Relaxed structures: R-3m NaHoS2(10-14) on P-3m1 MgI2(01-11)

4 cells of NaHoS2(10-14) on 4 of MgI2(01-11), with [1-210] along [1-213]; the film is strained by +2.5% and +0.3% in the plane and −0.4% along its normal. The learned potential PET-MAD placed the film on the substrate, for up to three pairs of terminations. DFT then relaxed up to 6 Å on each side of the interface, with the rest of the substrate held and the rest of the film rigid, and the same atoms of each slab alone.

The interface (28 Ho, 48 I, 24 Mg, 28 Na and 56 S atoms), relaxed in r2SCAN+rVV10:
184
Lattice="-2.0777 7.7549 0 -14.5436 -7.7549 0 0 0 50.4" pbc="T T F"
I -12.47 -5.259 6.884
I -10.393 2.496 6.884
I -6.237 2.496 6.884
I -2.082 2.496 6.884
Mg -14.549 -6.951 7.695
Mg -12.471 0.804 7.695
Mg -8.316 0.804 7.695
Mg -4.161 0.804 7.695
I -14.545 -1.343 7.779
I -10.389 -1.343 7.779
I -6.234 -1.343 7.779
I -4.156 6.412 7.779
I -14.541 -6.76 10.515
I -12.464 0.995 10.515
I -8.308 0.995 10.515
I -4.153 0.995 10.515
Mg -14.544 -1.073 10.677
Mg -10.388 -1.073 10.677
Mg -6.233 -1.073 10.677
Mg -2.078 -1.073 10.677
I -12.464 -3.089 10.959
I -8.309 -3.089 10.959
I -6.231 4.665 10.959
I -2.076 4.665 10.959
I -14.544 -0.713 13.578
I -10.388 -0.713 13.578
I -6.233 -0.713 13.578
I -2.078 -0.713 13.578
Mg -12.466 -2.745 13.867
Mg -8.311 -2.745 13.867
Mg -6.233 5.01 13.867
Mg -2.078 5.01 13.867
I -14.544 -4.777 14.157
I -10.388 -4.777 14.157
I -8.311 2.978 14.157
I -4.155 2.978 14.157
I -12.466 -2.383 16.765
I -8.311 -2.383 16.765
I -6.233 5.372 16.765
I -2.078 5.372 16.765
Mg -14.544 -4.415 17.055
Mg -10.388 -4.415 17.055
Mg -8.311 3.34 17.055
Mg -4.155 3.34 17.055
I -12.466 -6.447 17.345
I -10.388 1.308 17.345
I -6.233 1.308 17.345
I -2.078 1.308 17.345
I -10.422 -3.951 19.942
I -8.259 3.67 19.948
I -14.605 -3.999 20.002
Mg -12.464 -5.97 20.147
Mg -6.23 1.487 20.122
I -4.2 3.59 20.069
Mg -2.071 1.617 20.247
Mg -10.349 1.71 20.318
I -8.288 -0.334 20.52
I -4.088 -0.39 20.668
I -16.54 -0.181 20.682
I -12.49 -0.112 20.683
I -10.49 2.405 23.21
I -12.705 -5.375 23.443
I -2.192 1.843 23.489
I -5.496 -2.903 23.552
I -3.654 5.561 23.612
I -14.264 -1.656 23.684
I -10.312 -1.637 23.658
I -6.339 1.096 23.662
Mg -12.449 0.575 23.837
Mg -14.476 -7.681 23.932
Mg -3.823 -0.529 23.887
Mg -7.699 -1.312 24.113
Na -9.177 -4.185 26.417
S -3.976 -0.654 26.417
S -12.726 1.016 26.354
S -14.288 -7.577 26.555
S -7.551 -1.601 26.609
Na -10.21 -0.331 26.63
Na -2.459 1.776 26.637
Na -3.395 5.474 26.64
Ho -12.94 -5.125 26.651
S -15.294 -3.744 26.732
Ho -13.953 -1.393 26.711
S -8.576 2.24 26.722
S -5.001 3.205 26.687
Ho -7.227 4.605 26.666
S -11.741 -2.82 26.751
Ho -6.209 0.895 26.758
S -13.094 -5.221 29.33
Na -12.566 1.164 29.35
S -7.434 4.638 29.337
Ho -14.423 -7.576 29.372
Ho -15.429 -3.704 29.399
Ho -7.69 -1.705 29.394
S -14.175 -1.262 29.368
Na -3.75 -0.736 29.373
S -6.375 0.696 29.391
Ho -8.716 2.19 29.394
Na -4.81 3.155 29.443
S -8.954 -4.118 29.459
Na -11.552 -2.729 29.455
S -9.993 -0.235 29.477
S -2.192 1.655 29.478
S -3.224 5.539 29.475
S -14.467 -7.563 32.117
S -15.506 -3.685 32.117
S -7.715 -1.747 32.117
S -8.754 2.131 32.117
Na -12.921 -5.112 32.186
Ho -9.023 -4.143 32.187
Na -13.959 -1.234 32.186
Ho -10.062 -0.266 32.187
Na -6.168 0.704 32.186
Ho -2.271 1.673 32.187
Na -7.207 4.582 32.186
Ho -3.309 5.551 32.187
S -11.375 -2.659 32.258
S -3.584 -0.72 32.258
S -12.414 1.219 32.258
S -4.623 3.158 32.258
S -9.092 -4.157 34.905
S -10.131 -0.28 34.905
S -2.34 1.659 34.905
S -3.378 5.536 34.905
Na -14.298 -7.522 34.975
S -12.753 -5.069 35.047
Na -15.337 -3.645 34.975
Ho -11.439 -2.676 34.976
Na -7.545 -1.706 34.975
S -13.791 -1.192 35.047
Ho -3.648 -0.738 34.976
S -6 0.747 35.047
Ho -12.478 1.201 34.976
Na -8.584 2.171 34.975
Ho -4.687 3.14 34.976
S -7.039 4.624 35.047
S -11.508 -2.691 37.694
S -3.717 -0.752 37.694
S -12.547 1.187 37.694
S -4.756 3.126 37.694
S -14.13 -7.48 37.836
Ho -12.816 -5.087 37.765
Na -8.922 -4.117 37.764
S -15.169 -3.603 37.836
S -7.377 -1.664 37.836
Ho -13.855 -1.21 37.765
Na -9.961 -0.239 37.764
Ho -6.064 0.729 37.765
Na -2.17 1.699 37.764
S -8.416 2.214 37.836
Ho -7.103 4.607 37.765
Na -3.209 5.577 37.764
S -12.889 -5.093 40.507
S -13.928 -1.215 40.507
S -6.136 0.724 40.507
S -7.175 4.601 40.507
Ho -14.173 -7.502 40.594
S -8.755 -4.107 40.587
Ho -15.212 -3.625 40.594
Na -11.358 -2.668 40.596
Ho -7.421 -1.686 40.594
Na -3.567 -0.729 40.596
S -9.794 -0.23 40.587
Na -12.397 1.21 40.596
S -2.003 1.709 40.587
Ho -8.459 2.191 40.594
Na -4.605 3.149 40.596
S -3.042 5.587 40.587
Ho -8.934 -4.146 43.219
Ho -9.973 -0.269 43.219
Ho -2.182 1.67 43.219
Ho -3.221 5.547 43.219
S -14.351 -7.538 43.317
S -15.39 -3.661 43.317
S -7.598 -1.722 43.317
S -8.637 2.156 43.317
Na -12.695 -5.086 43.385
Na -13.733 -1.209 43.385
Na -5.942 0.73 43.385
Na -6.981 4.607 43.385
S -11.154 -2.656 43.493
S -3.363 -0.718 43.493
S -12.193 1.221 43.493
S -4.402 3.16 43.493

The strained slab of R-3m NaHoS2(10-14) alone (28 Ho, 28 Na and 56 S atoms), relaxed in r2SCAN+rVV10:
112
Lattice="-2.0777 7.7549 0 -14.5436 -7.7549 0 0 0 30.24" pbc="T T F"
S -11.787 -2.707 6.637
S -3.995 -0.768 6.638
S -12.825 1.17 6.638
S -5.034 3.109 6.638
Na -9.198 -4.145 6.727
Na -10.238 -0.267 6.727
Na -2.445 1.67 6.727
Na -3.486 5.548 6.727
S -14.277 -7.512 6.812
S -15.315 -3.635 6.812
S -7.524 -1.696 6.812
S -8.563 2.182 6.812
Ho -12.956 -5.091 6.92
Ho -13.996 -1.213 6.92
Ho -6.204 0.726 6.92
Ho -7.243 4.603 6.92
Ho -14.451 -7.545 9.523
S -13.13 -5.126 9.524
Ho -15.49 -3.668 9.523
Na -11.551 -2.683 9.511
Ho -7.699 -1.729 9.523
S -14.169 -1.248 9.524
Na -3.761 -0.745 9.511
S -6.378 0.691 9.524
Na -12.591 1.195 9.511
Ho -8.738 2.149 9.523
Na -4.799 3.133 9.511
S -7.417 4.568 9.524
S -8.968 -4.133 9.609
S -10.007 -0.255 9.609
S -2.216 1.683 9.609
S -3.254 5.561 9.609
S -14.493 -7.56 12.263
Na -12.947 -5.109 12.332
Ho -9.049 -4.14 12.333
S -15.532 -3.683 12.263
S -7.741 -1.744 12.263
Na -13.985 -1.231 12.332
Ho -10.088 -0.263 12.333
Na -6.194 0.707 12.332
Ho -2.297 1.676 12.333
S -8.78 2.134 12.263
Na -7.233 4.585 12.332
Ho -3.336 5.553 12.333
S -11.401 -2.656 12.404
S -3.61 -0.717 12.404
S -12.44 1.222 12.404
S -4.649 3.16 12.404
Na -14.324 -7.52 15.121
S -9.118 -4.154 15.052
Na -15.363 -3.642 15.121
Ho -11.465 -2.673 15.122
Na -7.571 -1.703 15.121
Ho -3.674 -0.735 15.122
S -10.157 -0.277 15.052
Ho -12.504 1.204 15.122
S -2.366 1.662 15.052
Na -8.61 2.174 15.121
Ho -4.713 3.143 15.122
S -3.405 5.539 15.052
S -12.779 -5.067 15.193
S -13.817 -1.189 15.193
S -6.026 0.75 15.193
S -7.065 4.627 15.193
S -11.534 -2.688 17.841
S -3.743 -0.749 17.841
S -12.573 1.19 17.841
S -4.782 3.128 17.841
Ho -12.842 -5.084 17.911
Na -8.949 -4.114 17.91
Ho -13.881 -1.207 17.911
Na -9.988 -0.237 17.91
Ho -6.09 0.732 17.911
Na -2.196 1.702 17.91
Ho -7.129 4.609 17.911
Na -3.235 5.58 17.91
S -14.156 -7.477 17.982
S -15.195 -3.6 17.982
S -7.403 -1.661 17.982
S -8.442 2.216 17.982
Ho -14.199 -7.5 20.74
S -12.915 -5.09 20.653
S -8.781 -4.104 20.733
Ho -15.238 -3.622 20.74
Na -11.384 -2.665 20.743
Ho -7.447 -1.683 20.74
S -13.954 -1.212 20.653
Na -3.593 -0.726 20.743
S -9.82 -0.227 20.733
S -6.163 0.726 20.653
Na -12.423 1.213 20.743
S -2.029 1.712 20.733
Ho -8.486 2.194 20.74
Na -4.631 3.151 20.743
S -7.202 4.604 20.653
S -3.068 5.589 20.733
Ho -8.961 -4.144 23.365
Ho -9.999 -0.266 23.365
Ho -2.208 1.673 23.365
Ho -3.247 5.55 23.365
S -14.377 -7.535 23.463
Na -12.721 -5.083 23.531
S -15.416 -3.658 23.463
S -7.625 -1.719 23.463
Na -13.76 -1.206 23.531
Na -5.968 0.733 23.531
S -8.663 2.159 23.463
Na -7.007 4.61 23.531
S -11.18 -2.654 23.639
S -3.389 -0.715 23.639
S -12.219 1.224 23.639
S -4.428 3.163 23.639
